Relaxed structures from a DFT study of gaseous BeCl; name: beryllium monochloride

They can include metastable forms and fragments. An ion may have rearranged or come apart. Learned potentials proposed many of the starting structures.

The neutral form of BeCl (1 Be and 1 Cl atoms, doublet), relaxed in ωB97X-D3(BJ):
2
pbc="F F F"
Be -0.092 -0.365 -0.826
Cl 0.092 0.365 0.826

The cation of BeCl (1 Be and 1 Cl atoms, charge +1, singlet), relaxed in ωB97X-D3(BJ):
2
pbc="F F F"
Be -0.074 -0.363 -0.779
Cl 0.074 0.363 0.779

The anion of BeCl (1 Be and 1 Cl atoms, charge -1, singlet), relaxed in ωB97X-D3(BJ):
2
pbc="F F F"
Be -0.084 -0.411 -0.882
Cl 0.084 0.411 0.882
